Relaxed surfaces of Cs2Pb2Te3 (I213)

Miller indices refer to the conventional cell with roughly a = 11.1 Å. A slab's termination, or an adsorbate's site, needn't be the most stable one. Unless it was free, the lattice is the bulk crystal's, which may come from another functional.

A (110) slab (16 Cs, 16 Pb and 24 Te atoms), relaxed in r2SCAN+rVV10 with the first 26 atoms held:
56
Lattice="9.9291 0 0 -3.3097 18.7224 0 0 0 32.5941" pbc="T T F"
Te 2.106 8.51 12.796
Te 5.416 17.871 12.796
Cs 5.246 6.622 13.58
Cs -1.373 15.983 13.58
Pb 3.263 2.34 14.27
Cs 7.428 2.34 14.27
Pb 0.016 6.999 14.309
Cs 0.809 11.702 14.27
Pb 6.572 11.702 14.27
Pb 3.325 16.36 14.309
Te 7.823 9.042 14.823
Te 1.204 18.403 14.823
Te 4.513 4.148 16.297
Te -2.106 13.51 16.297
Te 8.725 2.659 17.771
Te 2.106 12.021 17.771
Cs 5.246 0.797 18.324
Pb 6.635 4.725 18.324
Pb 3.325 9.339 18.285
Cs -1.373 10.159 18.324
Pb 0.016 14.086 18.324
Pb -3.294 18.7 18.285
Cs 1.937 4.282 19.014
Cs 5.246 13.643 19.014
Te 1.204 7.872 19.798
Te 4.513 17.233 19.798
Te 8.63 1.863 9.328
Te -1.32 17.137 9.707
Te 5.278 7.93 9.822
Cs 2.17 5.579 10.052
Cs 5.362 15.23 10.093
Pb 7.01 4.213 10.162
Pb -0.152 14.449 10.158
Cs 2.178 18.513 10.765
Cs -1.24 9.053 10.887
Pb 0.717 0.8 11.219
Pb 4.125 10.034 11.211
Te 4.55 3.269 11.741
Te -2.189 12.652 11.653
Te 2.114 14.669 12.088
Te 8.991 5.198 12.193
Te 2.098 0.321 20.363
Te 5.255 9.872 20.547
Te 5.401 3.853 20.895
Te -1.32 13.265 20.907
Pb -1.03 6.31 21.138
Pb 2.344 16.011 21.419
Cs 1.806 11.345 21.691
Cs 8.288 1.646 21.871
Pb 3.63 1.819 22.429
Pb 6.29 11.97 22.44
Cs 3.706 6.811 22.454
Cs -2.708 16.392 22.574
Te 0.524 4.662 22.718
Te 4.215 14.018 22.926
Te 1.981 18.236 23.324

A (413) slab (20 Cs, 20 Pb and 30 Te atoms), relaxed in r2SCAN+rVV10 with the first 40 atoms held:
70
Lattice="9.9291 0 0 -3.3097 33.7523 0 0 0 31.191" pbc="T T F"
Te -1.204 14.31 12.576
Pb 0.016 23.355 12.687
Pb 6.635 6.46 12.761
Te -1.204 26.081 12.832
Cs 5.246 24.141 12.921
Te 4.513 8.32 13.751
Te -2.106 21.567 13.803
Pb 3.263 11.034 13.854
Cs 7.428 11.034 13.854
Te 2.106 17.378 13.905
Pb 6.635 27.954 13.864
Te 1.204 3.216 14.007
Cs 5.246 15.357 14.212
Cs 1.937 27.358 14.428
Te 2.106 23.397 14.825
Pb 3.325 32.442 14.935
Pb 0.016 15.547 15.01
Te 5.416 1.416 15.08
Cs -1.373 33.228 15.17
Te 7.823 17.407 16
Pb 3.325 3.288 16.113
Cs 0.809 20.122 16.102
Pb 6.572 20.122 16.102
Te 1.204 30.654 16.051
Te 5.416 26.465 16.153
Te 4.513 12.303 16.255
Cs -1.373 24.444 16.46
Cs 8.556 2.692 16.677
Te 5.416 32.484 17.073
Pb 0.016 7.777 17.184
Te 8.725 10.503 17.329
Pb 3.325 24.634 17.258
Cs 5.246 8.563 17.418
Te 1.204 26.495 18.248
Te 7.823 5.989 18.3
Te 2.106 1.8 18.402
Pb 6.635 12.376 18.361
Pb -0.047 29.209 18.351
Cs 4.119 29.209 18.351
Te 7.823 21.39 18.504
Pb 3.274 5.442 8.233
Cs 8.766 5.992 8.491
Te 2.018 8.312 8.524
Te 1.445 3.516 9.24
Cs 5.4 9.268 9.886
Te 5.456 5.349 10.323
Pb 6.56 14.595 10.561
Cs 2.081 15.284 10.75
Pb 1.16 9.839 10.778
Te 5.359 17.384 10.949
Cs 4.002 1.698 11.517
Te 8.706 8.362 11.522
Te 4.531 12.575 11.505
Te -2.414 33.132 11.492
Pb 9.718 1.91 11.663
Cs 1.961 6.107 12.095
Cs -1.194 18.36 12.238
Pb 4.389 19.113 13.161
Cs 1.909 33.419 18.836
Cs 1.983 11.714 19.066
Pb 9.723 0.153 19.517
Pb 5.773 4.17 19.511
Te 1.929 7.871 19.451
Te 7.7 2.112 20.569
Te 5.378 10.891 20.586
Te 1.212 30.239 20.624
Cs 0.797 4.454 20.718
Cs 8.246 8.495 21.056
Pb 3.846 8.449 21.672
Te 5.369 5.966 21.867

A (111) slab (16 Cs, 16 Pb and 24 Te atoms), relaxed in r2SCAN+rVV10 with the first 23 atoms held:
56
Lattice="16.2141 0 0 8.107 14.0418 0 0 0 29.6814" pbc="T T F"
Te 10.134 2.872 12.75
Te 5.528 3.829 12.75
Te 8.66 7.34 12.75
Cs 7.416 0.399 13.483
Cs 12.161 6.223 13.483
Cs 4.744 7.42 13.483
Te 14.74 3.191 13.653
Te 22.294 11.169 13.653
Te 11.608 13.723 13.653
Pb 16.214 9.361 14.809
Pb 12.161 2.296 14.872
Pb 4.015 2.362 14.872
Pb 8.145 9.383 14.872
Cs 8.107 4.681 15.665
Te 18.241 7.553 16.06
Te 13.635 8.51 16.06
Te 16.767 12.021 16.06
Cs 15.523 5.079 16.793
Cs 20.268 10.904 16.793
Cs 12.851 12.1 16.793
Te 6.08 1.808 16.962
Te 11.608 4.362 16.962
Te 6.633 7.872 16.962
Pb 0 0 8.512
Cs 16.214 9.361 9.022
Te 16.833 2.686 9.517
Te 10.124 12.163 9.517
Te 21.686 13.235 9.517
Cs 4.161 1.361 10.043
Cs 12.955 2.923 10.043
Cs 7.205 9.758 10.043
Te 14.339 6.506 10.492
Te 19.624 9.165 10.492
Te 14.679 12.412 10.492
Pb 8.107 4.681 11.54
Pb 16.315 4.828 11.613
Pb 12.238 11.541 11.613
Pb 20.09 11.715 11.613
Cs 0 0 12.461
Pb 12.174 7.042 18.166
Pb 20.242 7.022 18.166
Pb 16.226 14.019 18.166
Pb 0 0 18.386
Cs 16.214 9.361 18.897
Te 16.833 2.712 19.578
Te 10.146 12.15 19.578
Te 21.663 13.222 19.578
Cs 4.104 1.342 20.162
Cs 13 2.883 20.162
Cs 7.217 9.817 20.162
Te 14.221 6.5 20.387
Te 19.689 9.066 20.387
Te 14.732 12.518 20.387
Pb 16.908 5.418 20.607
Pb 12.452 10.732 20.607
Pb 19.282 11.934 20.607

A (111) slab (16 Cs, 16 Pb and 24 Te atoms), relaxed in r2SCAN+rVV10 with the first 23 atoms held:
56
Lattice="16.2141 0 0 8.107 14.0418 0 0 0 29.6814" pbc="T T F"
Te 10.134 2.872 12.75
Te 5.528 3.829 12.75
Te 8.66 7.34 12.75
Cs 7.416 0.399 13.483
Cs 12.161 6.223 13.483
Cs 4.744 7.42 13.483
Te 14.74 3.191 13.653
Te 22.294 11.169 13.653
Te 11.608 13.723 13.653
Pb 16.214 9.361 14.809
Pb 12.161 2.296 14.872
Pb 4.015 2.362 14.872
Pb 8.145 9.383 14.872
Cs 8.107 4.681 15.665
Te 18.241 7.553 16.06
Te 13.635 8.51 16.06
Te 16.767 12.021 16.06
Cs 15.523 5.079 16.793
Cs 20.268 10.904 16.793
Cs 12.851 12.1 16.793
Te 6.08 1.808 16.962
Te 11.608 4.362 16.962
Te 6.633 7.872 16.962
Pb 0 0 8.522
Cs 16.214 9.361 8.964
Te 16.844 2.684 9.529
Te 10.117 12.154 9.529
Te 21.681 13.245 9.529
Cs 4.171 1.338 10.05
Cs 12.97 2.943 10.05
Cs 7.18 9.761 10.05
Te 14.373 6.526 10.515
Te 19.59 9.184 10.515
Te 14.679 12.374 10.515
Pb 8.107 4.681 11.545
Pb 16.339 4.831 11.629
Pb 12.228 11.518 11.629
Pb 20.075 11.734 11.629
Cs 0 0 12.471
Pb 8.154 0.016 18.142
Pb 4.044 6.973 18.142
Pb 12.124 7.054 18.142
Pb 0 0 18.425
Cs 16.214 9.361 18.909
Te 16.827 2.74 19.56
Te 10.173 12.141 19.56
Te 21.642 13.203 19.56
Cs 4.101 1.357 20.153
Cs 12.988 2.874 20.153
Cs 7.231 9.811 20.153
Te 14.145 6.518 20.399
Te 19.711 8.991 20.399
Te 14.786 12.575 20.399
Pb 16.807 5.415 20.697
Pb 12.501 10.821 20.697
Pb 19.335 11.847 20.697
